Relaxed structures: Ti3TaAl2C2

In Ti3TaAl2C2, every Ta atom was replaced by V, Nb, Mo or Hf. Each began in the structure of Ti3TaAl2C2, and the atoms and the lattice relaxed within its symmetry.

Ti3TaAl2C2 (P3m1), relaxed in vdW-DF-cx (VASP):
{"group": "P3m1", "cell": {"a": 3.047, "c": 13.752}, "sites": [["Al", "1a", 0, 0, 0.6599], ["Al", "1b", "1/3", "2/3", 0.1652], ["C", "1c", "2/3", "1/3", 0.4131], ["C", "1c", "2/3", "1/3", 0.9176], ["Ta", "1b", "1/3", "2/3", 0.8246], ["Ti", "1a", 0, 0, 0.0003], ["Ti", "1a", 0, 0, 0.3298], ["Ti", "1b", "1/3", "2/3", 0.4971]]}

Ti3TaAl2C2 (P3m1), relaxed in WC (SIESTA):
{"group": "P3m1", "cell": {"a": 3.048, "c": 13.769}, "sites": [["Al", "1a", 0, 0, 0.6602], ["Al", "1b", "1/3", "2/3", 0.1651], ["C", "1c", "2/3", "1/3", 0.4132], ["C", "1c", "2/3", "1/3", 0.9173], ["Ta", "1b", "1/3", "2/3", 0.8248], ["Ti", "1a", 0, 0, 0.3302], ["Ti", "1a", 0, 0, 0.9999], ["Ti", "1b", "1/3", "2/3", 0.4968]]}

Ti3VAl2C2 (P3m1), relaxed in OFR2 (VASP):
{"group": "P3m1", "cell": {"a": 2.998, "c": 13.532}, "sites": [["Al", "1a", 0, 0, 0.6698], ["Al", "1b", "1/3", "2/3", 0.1621], ["C", "1c", "2/3", "1/3", 0.4157], ["C", "1c", "2/3", "1/3", 0.9066], ["Ti", "1a", 0, 0, 0.3299], ["Ti", "1a", 0, 0, 0.9943], ["Ti", "1b", "1/3", "2/3", 0.5025], ["V", "1b", "1/3", "2/3", 0.8266]]}

Ti3VAl2C2 (P3m1), relaxed in r2SCAN+D3(BJ)-ATM+SOC (our DFT code):
{"group": "P3m1", "cell": {"a": 2.995, "c": 13.537}, "sites": [["Al", "1a", 0, 0, 0.6698], ["Al", "1b", "1/3", "2/3", 0.1621], ["C", "1c", "2/3", "1/3", 0.4158], ["C", "1c", "2/3", "1/3", 0.9064], ["Ti", "1a", 0, 0, 0.3302], ["Ti", "1a", 0, 0, 0.994], ["Ti", "1b", "1/3", "2/3", 0.5023], ["V", "1b", "1/3", "2/3", 0.8269]]}

Ti3VAl2C2 (P3m1), relaxed in HSE06 (our DFT code):
{"group": "P3m1", "cell": {"a": 2.988, "c": 13.545}, "sites": [["Al", "1a", 0, 0, 0.6704], ["Al", "1b", "1/3", "2/3", 0.1623], ["C", "1c", "2/3", "1/3", 0.4159], ["C", "1c", "2/3", "1/3", 0.9059], ["Ti", "1a", 0, 0, 0.3311], ["Ti", "1a", 0, 0, 0.9934], ["Ti", "1b", "1/3", "2/3", 0.5018], ["V", "1b", "1/3", "2/3", 0.8268]]}

Ti3NbAl2C2 (P3m1), relaxed in OFR2 (VASP):
{"group": "P3m1", "cell": {"a": 3.05, "c": 13.766}, "sites": [["Al", "1a", 0, 0, 0.6604], ["Al", "1b", "1/3", "2/3", 0.1651], ["C", "1c", "2/3", "1/3", 0.4127], ["C", "1c", "2/3", "1/3", 0.9184], ["Nb", "1b", "1/3", "2/3", 0.8244], ["Ti", "1a", 0, 0, 0.0004], ["Ti", "1a", 0, 0, 0.3292], ["Ti", "1b", "1/3", "2/3", 0.4969]]}

Ti3NbAl2C2 (P3m1), relaxed in r2SCAN+D3(BJ)-ATM+SOC (our DFT code):
{"group": "P3m1", "cell": {"a": 3.049, "c": 13.783}, "sites": [["Al", "1a", 0, 0, 0.66], ["Al", "1b", "1/3", "2/3", 0.1653], ["C", "1c", "2/3", "1/3", 0.4126], ["C", "1c", "2/3", "1/3", 0.9187], ["Nb", "1b", "1/3", "2/3", 0.8246], ["Ti", "1a", 0, 0, 0.0004], ["Ti", "1a", 0, 0, 0.3295], ["Ti", "1b", "1/3", "2/3", 0.4965]]}

Ti3NbAl2C2 (P3m1), relaxed in HSE06 (our DFT code):
{"group": "P3m1", "cell": {"a": 3.045, "c": 13.783}, "sites": [["Al", "1a", 0, 0, 0.6603], ["Al", "1b", "1/3", "2/3", 0.1653], ["C", "1c", "2/3", "1/3", 0.4126], ["C", "1c", "2/3", "1/3", 0.9187], ["Nb", "1b", "1/3", "2/3", 0.825], ["Ti", "1a", 0, 0, 0.3302], ["Ti", "1a", 0, 0, 0.9995], ["Ti", "1b", "1/3", "2/3", 0.4958]]}

Ti3MoAl2C2 (P3m1), relaxed in PBEsol (our DFT code):
{"group": "P3m1", "cell": {"a": 3.02, "c": 13.551}, "sites": [["Al", "1a", 0, 0, 0.6656], ["Al", "1b", "1/3", "2/3", 0.1628], ["C", "1c", "2/3", "1/3", 0.414], ["C", "1c", "2/3", "1/3", 0.9133], ["Mo", "1b", "1/3", "2/3", 0.8259], ["Ti", "1a", 0, 0, 0.3301], ["Ti", "1a", 0, 0, 0.9967], ["Ti", "1b", "1/3", "2/3", 0.4991]]}

Ti3MoAl2C2 (P3m1), relaxed in OFR2 (VASP):
{"group": "P3m1", "cell": {"a": 3.028, "c": 13.575}, "sites": [["Al", "1a", 0, 0, 0.6657], ["Al", "1b", "1/3", "2/3", 0.1627], ["C", "1c", "2/3", "1/3", 0.4139], ["C", "1c", "2/3", "1/3", 0.9136], ["Mo", "1b", "1/3", "2/3", 0.8249], ["Ti", "1a", 0, 0, 0.3293], ["Ti", "1a", 0, 0, 0.9975], ["Ti", "1b", "1/3", "2/3", 0.4998]]}

Ti3MoAl2C2 (P3m1), relaxed in r2SCAN+D3(BJ)-ATM+SOC (our DFT code):
{"group": "P3m1", "cell": {"a": 3.025, "c": 13.59}, "sites": [["Al", "1a", 0, 0, 0.6657], ["Al", "1b", "1/3", "2/3", 0.1627], ["C", "1c", "2/3", "1/3", 0.4139], ["C", "1c", "2/3", "1/3", 0.9136], ["Mo", "1b", "1/3", "2/3", 0.8252], ["Ti", "1a", 0, 0, 0.3296], ["Ti", "1a", 0, 0, 0.9973], ["Ti", "1b", "1/3", "2/3", 0.4996]]}

Ti3MoAl2C2 (P3m1), relaxed in HSE06 (our DFT code):
{"group": "P3m1", "cell": {"a": 3.023, "c": 13.573}, "sites": [["Al", "1a", 0, 0, 0.6664], ["Al", "1b", "1/3", "2/3", 0.1626], ["C", "1c", "2/3", "1/3", 0.4139], ["C", "1c", "2/3", "1/3", 0.9136], ["Mo", "1b", "1/3", "2/3", 0.826], ["Ti", "1a", 0, 0, 0.3303], ["Ti", "1a", 0, 0, 0.9957], ["Ti", "1b", "1/3", "2/3", 0.499]]}

Ti3HfAl2C2 (P3m1), relaxed in vdW-DF-cx (VASP):
{"group": "P3m1", "cell": {"a": 3.105, "c": 13.824}, "sites": [["Al", "1a", 0, 0, 0.6549], ["Al", "1b", "1/3", "2/3", 0.1662], ["C", "1c", "2/3", "1/3", 0.411], ["C", "1c", "2/3", "1/3", 0.923], ["Hf", "1b", "1/3", "2/3", 0.828], ["Ti", "1a", 0, 0, 0.0028], ["Ti", "1a", 0, 0, 0.3293], ["Ti", "1b", "1/3", "2/3", 0.4923]]}

Ti3HfAl2C2 (P3m1), relaxed in OFR2 (VASP):
{"group": "P3m1", "cell": {"a": 3.104, "c": 13.812}, "sites": [["Al", "1a", 0, 0, 0.6555], ["Al", "1b", "1/3", "2/3", 0.1662], ["C", "1c", "2/3", "1/3", 0.4111], ["C", "1c", "2/3", "1/3", 0.9228], ["Hf", "1b", "1/3", "2/3", 0.8275], ["Ti", "1a", 0, 0, 0.0028], ["Ti", "1a", 0, 0, 0.3288], ["Ti", "1b", "1/3", "2/3", 0.4928]]}

Ti3HfAl2C2 (P3m1), relaxed in r2SCAN+D3(BJ)-ATM+SOC (our DFT code):
{"group": "P3m1", "cell": {"a": 3.102, "c": 13.825}, "sites": [["Al", "1a", 0, 0, 0.6554], ["Al", "1b", "1/3", "2/3", 0.1662], ["C", "1c", "2/3", "1/3", 0.4112], ["C", "1c", "2/3", "1/3", 0.9227], ["Hf", "1b", "1/3", "2/3", 0.8275], ["Ti", "1a", 0, 0, 0.0026], ["Ti", "1a", 0, 0, 0.3292], ["Ti", "1b", "1/3", "2/3", 0.4927]]}

Ti3HfAl2C2 (P3m1), relaxed in WC (SIESTA):
{"group": "P3m1", "cell": {"a": 3.104, "c": 13.849}, "sites": [["Al", "1a", 0, 0, 0.6552], ["Al", "1b", "1/3", "2/3", 0.1662], ["C", "1c", "2/3", "1/3", 0.4112], ["C", "1c", "2/3", "1/3", 0.9228], ["Hf", "1b", "1/3", "2/3", 0.8279], ["Ti", "1a", 0, 0, 0.0023], ["Ti", "1a", 0, 0, 0.3296], ["Ti", "1b", "1/3", "2/3", 0.4922]]}
